Relaxed crystal structures

ScHf3N5 (Cm), relaxed in r2SCAN:
{"group": "Cm", "cell": {"a": 10.397, "b": 4.299, "c": 7.41, "beta": 135.86}, "sites": [["Sc", "2a", 0.4, 0, 0.2], ["Hf", "2a", 0.7778, 0, 0.386], ["Hf", "2a", 0.2184, 0, 0.6342], ["Hf", "2a", 0.601, 0, 0.8302], ["N", "2a", 0.5023, 0, 0.0059], ["N", "2a", 0.1183, 0, 0.8018], ["N", "2a", 0.8764, 0, 0.2171], ["N", "2a", 0.3206, 0, 0.4589], ["N", "2a", 0.6774, 0, 0.5675]]}

ScHf3N5 (Cm), relaxed in r2SCAN:
{"group": "Cm", "cell": {"a": 10.696, "b": 3.195, "c": 7.998, "beta": 122.72}, "sites": [["Sc", "2a", 0.6, 0, 0.4], ["Hf", "2a", 0.7878, 0, 0.2083], ["Hf", "2a", 0.4232, 0, 0.6361], ["Hf", "2a", 0.2393, 0, 0.8365], ["N", "2a", 0.3863, 0, 0.1447], ["N", "2a", 0.2137, 0, 0.3351], ["N", "2a", 0.0101, 0, 0.5244], ["N", "2a", 0.8201, 0, 0.7129], ["N", "2a", 0.6379, 0, 0.895]]}

YHf3N5 (Cm), relaxed in r2SCAN:
{"group": "Cm", "cell": {"a": 11.089, "b": 3.242, "c": 8.04, "beta": 122.54}, "sites": [["Y", "2a", 0.6, 0, 0.4], ["Hf", "2a", 0.7892, 0, 0.211], ["Hf", "2a", 0.4253, 0, 0.6486], ["Hf", "2a", 0.2335, 0, 0.8381], ["N", "2a", 0.3766, 0, 0.1401], ["N", "2a", 0.225, 0, 0.3428], ["N", "2a", 0.0067, 0, 0.5346], ["N", "2a", 0.822, 0, 0.7244], ["N", "2a", 0.6377, 0, 0.9]]}

Sr2Hf6N9 (P-31m), relaxed in r2SCAN:
{"group": "P-31m", "cell": {"a": 5.612, "c": 8.651}, "sites": [["Sr", "2c", "1/3", "2/3", 0], ["Hf", "6k", 0.6699, 0, 0.339], ["N", "6k", 0.3408, 0, 0.2196], ["N", "1b", 0, 0, 0.5], ["N", "2d", "1/3", "2/3", 0.5]]}

SrHf8C2N8 (P2/m), relaxed in r2SCAN:
{"group": "P2/m", "cell": {"a": 5.588, "b": 3.249, "c": 14.112, "beta": 96.77}, "sites": [["Sr", "1a", 0, 0, 0], ["N", "2m", 0.7352, 0, 0.1432], ["N", "2n", 0.217, 0.5, 0.1362], ["Hf", "2m", 0.4159, 0, 0.2047], ["Hf", "2n", 0.9119, 0.5, 0.2133], ["N", "2m", 0.1141, 0, 0.3116], ["N", "2n", 0.6064, 0.5, 0.3092], ["Hf", "2m", 0.8057, 0, 0.4081], ["Hf", "2n", 0.3066, 0.5, 0.4066], ["C", "1g", 0.5, 0, 0.5], ["C", "1f", 0, 0.5, 0.5]]}

BaHf8C2N8 (P2/m), relaxed in r2SCAN:
{"group": "P2/m", "cell": {"a": 5.586, "b": 3.257, "c": 14.498, "beta": 96.45}, "sites": [["Ba", "1a", 0, 0, 0], ["N", "2m", 0.7391, 0, 0.1527], ["N", "2n", 0.2241, 0.5, 0.1471], ["Hf", "2m", 0.4184, 0, 0.2133], ["Hf", "2n", 0.9152, 0.5, 0.2209], ["N", "2m", 0.1169, 0, 0.3167], ["N", "2n", 0.6102, 0.5, 0.3149], ["Hf", "2m", 0.807, 0, 0.4106], ["Hf", "2n", 0.3078, 0.5, 0.4093], ["C", "1g", 0.5, 0, 0.5], ["C", "1f", 0, 0.5, 0.5]]}

KHf8C2N8 (P2/m), relaxed in r2SCAN:
{"group": "P2/m", "cell": {"a": 5.615, "b": 3.252, "c": 14.685, "beta": 96.81}, "sites": [["K", "1a", 0, 0, 0], ["N", "2m", 0.7307, 0, 0.1588], ["N", "2n", 0.2229, 0.5, 0.156], ["Hf", "2m", 0.4118, 0, 0.2142], ["Hf", "2n", 0.9108, 0.5, 0.2184], ["N", "2m", 0.1126, 0, 0.3219], ["N", "2n", 0.6104, 0.5, 0.3211], ["Hf", "2m", 0.8047, 0, 0.4093], ["Hf", "2n", 0.3054, 0.5, 0.4087], ["C", "1g", 0.5, 0, 0.5], ["C", "1f", 0, 0.5, 0.5]]}

KHf7TaC2N8 (Pm), relaxed in r2SCAN:
{"group": "Pm", "cell": {"a": 5.586, "b": 3.235, "c": 14.65, "beta": 96.69}, "sites": [["K", "1a", -0.0007, 0, -0.0006], ["N", "1a", 0.7313, 0, 0.1587], ["N", "1a", 0.2685, 0, 0.8413], ["N", "1b", 0.2247, 0.5, 0.1564], ["N", "1b", 0.7769, 0.5, 0.8441], ["Hf", "1a", 0.4133, 0, 0.2145], ["Hf", "1a", 0.5874, 0, 0.7852], ["Hf", "1b", 0.9107, 0.5, 0.2197], ["Hf", "1b", 0.0892, 0.5, 0.7807], ["N", "1a", 0.1097, 0, 0.3222], ["N", "1a", 0.8869, 0, 0.6771], ["N", "1b", 0.6163, 0.5, 0.3226], ["N", "1b", 0.3897, 0.5, 0.6782], ["Ta", "1a", 0.8056, 0, 0.4148], ["Hf", "1a", 0.1942, 0, 0.5871], ["Hf", "1b", 0.3062, 0.5, 0.4068], ["Hf", "1b", 0.6949, 0.5, 0.591], ["C", "1a", 0.5051, 0, 0.4976], ["C", "1b", 0.9949, 0.5, 0.4973]]}

KHf8C2N8 (Pm), no spin, relaxed in r2SCAN:
{"group": "Pm", "cell": {"a": 5.613, "b": 3.251, "c": 15.105, "beta": 103.93}, "sites": [["K", "1a", 0.008, 0, 0.0037], ["N", "1a", 0.7921, 0, 0.1602], ["N", "1a", 0.5676, 0, 0.8405], ["N", "1b", 0.2831, 0.5, 0.1573], ["N", "1b", 0.0582, 0.5, 0.8405], ["Hf", "1a", 0.4917, 0, 0.2155], ["Hf", "1a", 0.8568, 0, 0.7786], ["Hf", "1b", 0.9921, 0.5, 0.2198], ["Hf", "1b", 0.3614, 0.5, 0.7857], ["N", "1a", 0.2285, 0, 0.3224], ["N", "1a", 0.1237, 0, 0.6774], ["N", "1b", 0.7256, 0.5, 0.3215], ["N", "1b", 0.6228, 0.5, 0.6767], ["Hf", "1a", 0.9497, 0, 0.4094], ["Hf", "1a", 0.3999, 0, 0.5905], ["Hf", "1b", 0.4503, 0.5, 0.409], ["Hf", "1b", 0.9012, 0.5, 0.59], ["C", "1a", 0.6755, 0, 0.4997], ["C", "1b", 0.1749, 0.5, 0.4996]]}

KHf8C2N8 (P2/m), no spin, relaxed in r2SCAN:
{"group": "P2/m", "cell": {"a": 5.632, "b": 3.258, "c": 14.674, "beta": 97.15}, "sites": [["K", "1a", 0, 0, 0], ["N", "2m", 0.7275, 0, 0.1579], ["N", "2n", 0.2182, 0.5, 0.157], ["Hf", "2m", 0.411, 0, 0.2149], ["Hf", "2n", 0.9061, 0.5, 0.2175], ["N", "2m", 0.1107, 0, 0.3267], ["C", "2n", 0.6093, 0.5, 0.3246], ["Hf", "2m", 0.801, 0, 0.4062], ["Hf", "2n", 0.3076, 0.5, 0.4072], ["N", "1g", 0.5, 0, 0.5], ["N", "1f", 0, 0.5, 0.5]]}

KHf7TaC2N8 (Pm), no spin, relaxed in r2SCAN:
{"group": "Pm", "cell": {"a": 5.584, "b": 3.227, "c": 14.642, "beta": 96.79}, "sites": [["K", "1a", -0.0014, 0, -0.0033], ["N", "1a", 0.7483, 0, 0.1616], ["N", "1a", 0.2696, 0, 0.8433], ["N", "1b", 0.2107, 0.5, 0.1568], ["N", "1b", 0.7779, 0.5, 0.8461], ["Hf", "1a", 0.4158, 0, 0.2202], ["Hf", "1a", 0.5874, 0, 0.786], ["Ta", "1b", 0.9196, 0.5, 0.2204], ["Hf", "1b", 0.0888, 0.5, 0.7815], ["N", "1a", 0.1094, 0, 0.3148], ["N", "1a", 0.8878, 0, 0.6789], ["N", "1b", 0.6091, 0.5, 0.3137], ["N", "1b", 0.3906, 0.5, 0.68], ["Hf", "1a", 0.8054, 0, 0.4101], ["Hf", "1a", 0.1945, 0, 0.5897], ["Hf", "1b", 0.3059, 0.5, 0.4106], ["Hf", "1b", 0.6943, 0.5, 0.5902], ["C", "1a", 0.4996, 0, 0.4988], ["C", "1b", 0, 0.5, 0.499]]}

RaHf8C2N8 (P2/m), relaxed in r2SCAN:
{"group": "P2/m", "cell": {"a": 5.582, "b": 3.266, "c": 14.661, "beta": 96.38}, "sites": [["Ra", "1a", 0, 0, 0], ["N", "2m", 0.7393, 0, 0.1567], ["N", "2n", 0.2258, 0.5, 0.1517], ["Hf", "2m", 0.4182, 0, 0.217], ["Hf", "2n", 0.9152, 0.5, 0.2241], ["N", "2m", 0.1172, 0, 0.3188], ["N", "2n", 0.6111, 0.5, 0.3172], ["Hf", "2m", 0.8074, 0, 0.4116], ["Hf", "2n", 0.3081, 0.5, 0.4104], ["C", "1g", 0.5, 0, 0.5], ["C", "1f", 0, 0.5, 0.5]]}

RaHf8C2N8 (Pm), no spin, relaxed in r2SCAN:
{"group": "Pm", "cell": {"a": 5.577, "b": 3.267, "c": 15.012, "beta": 103.54}, "sites": [["Ra", "1a", 0.0081, 0, 0.0025], ["N", "1a", 0.7995, 0, 0.1569], ["N", "1a", 0.5676, 0, 0.8454], ["N", "1b", 0.2835, 0.5, 0.1514], ["N", "1b", 0.053, 0.5, 0.8448], ["Hf", "1a", 0.4994, 0, 0.2173], ["Hf", "1a", 0.8484, 0, 0.7721], ["Hf", "1b", 0.9986, 0.5, 0.2247], ["Hf", "1b", 0.3589, 0.5, 0.7868], ["N", "1a", 0.2312, 0, 0.3186], ["N", "1a", 0.124, 0, 0.6814], ["N", "1b", 0.7244, 0.5, 0.3167], ["N", "1b", 0.6225, 0.5, 0.6808], ["Hf", "1a", 0.954, 0, 0.4113], ["Hf", "1a", 0.396, 0, 0.5891], ["Hf", "1b", 0.4545, 0.5, 0.4104], ["Hf", "1b", 0.8988, 0.5, 0.588], ["C", "1a", 0.6759, 0, 0.4997], ["C", "1b", 0.1756, 0.5, 0.4996]]}

KHf7NbC2N8 (Pm), relaxed in r2SCAN:
{"group": "Pm", "cell": {"a": 5.591, "b": 3.237, "c": 14.658, "beta": 96.69}, "sites": [["K", "1a", 0.9987, 0, 1], ["N", "1a", 0.7326, 0, 0.1588], ["N", "1a", 0.2685, 0, 0.8411], ["N", "1b", 0.2237, 0.5, 0.1557], ["N", "1b", 0.7769, 0.5, 0.8438], ["Hf", "1a", 0.4129, 0, 0.214], ["Hf", "1a", 0.5875, 0, 0.7852], ["Hf", "1b", 0.9106, 0.5, 0.2197], ["Hf", "1b", 0.0895, 0.5, 0.7808], ["N", "1a", 0.1154, 0, 0.3217], ["N", "1a", 0.8864, 0, 0.6769], ["N", "1b", 0.6122, 0.5, 0.3214], ["N", "1b", 0.39, 0.5, 0.6783], ["Nb", "1a", 0.8043, 0, 0.415], ["Hf", "1a", 0.1948, 0, 0.5872], ["Hf", "1b", 0.306, 0.5, 0.4055], ["Hf", "1b", 0.696, 0.5, 0.5911], ["C", "1a", 0.5042, 0, 0.4981], ["C", "1b", 0.9967, 0.5, 0.4984]]}

SrHf8C2N8 (Cmcm), relaxed in r2SCAN:
{"group": "Cmcm", "cell": {"a": 3.215, "b": 10.714, "c": 27.885}, "sites": [["Sr", "4c", 0, 0.3036, 0.25], ["Hf", "8f", 0, 0.3613, 0.0249], ["Hf", "8f", 0, 0.0927, 0.0747], ["Hf", "8f", 0, 0.8234, 0.127], ["Hf", "8f", 0, 0.557, 0.1832], ["N", "4a", 0, 0, 0], ["C", "8f", 0, 0.728, 0.0506], ["N", "8f", 0, 0.4553, 0.0983], ["N", "8f", 0, 0.1868, 0.1471], ["N", "8f", 0, 0.9288, 0.1893], ["N", "4c", 0, 0.6251, 0.25]]}

SrHf8C2N8 (P21/m), relaxed in r2SCAN:
{"group": "P2_1/m", "cell": {"a": 5.596, "b": 6.459, "c": 14.251, "beta": 96.75}, "sites": [["Sr", "2e", 0.7979, 0.25, 0.9972], ["N", "2e", 0.5691, 0.25, 0.1463], ["N", "2e", 0.5504, 0.75, 0.1423], ["N", "4f", 0.0578, 0.0007, 0.1404], ["Hf", "2e", 0.9179, 0.25, 0.2188], ["Hf", "2e", 0.9067, 0.75, 0.2073], ["Hf", "4f", 0.4132, 0.0028, 0.2101], ["N", "2e", 0.2777, 0.25, 0.3122], ["N", "2e", 0.2749, 0.75, 0.3122], ["N", "4f", 0.7778, -0.0015, 0.3119], ["Hf", "2e", 0.6381, 0.25, 0.409], ["Hf", "2e", 0.6396, 0.75, 0.4073], ["Hf", "4f", 0.1398, -0.0014, 0.4083], ["C", "2d", 0.5, 0, 0.5], ["C", "2e", 0.0004, 0.25, 0.5]]}

SrHf8C2N8 (P2/c), relaxed in r2SCAN:
{"group": "P2/c", "cell": {"a": 14.222, "b": 6.463, "c": 5.605, "beta": 97.18}, "sites": [["Sr", "2e", 0, 0.1877, 0.25], ["N", "4g", 0.1388, 0.8791, 0.4742], ["N", "4g", 0.1451, 0.3723, 0.4659], ["Hf", "4g", 0.2102, 0.8745, 0.1623], ["Hf", "4g", 0.2118, 0.3779, 0.1541], ["N", "4g", 0.312, 0.8763, 0.857], ["N", "4g", 0.3112, 0.3742, 0.8567], ["Hf", "4g", 0.4077, 0.8754, 0.5544], ["Hf", "4g", 0.4083, 0.3744, 0.5535], ["C", "2f", 0.5, 0.8752, 0.25], ["C", "2f", 0.5, 0.3749, 0.25]]}
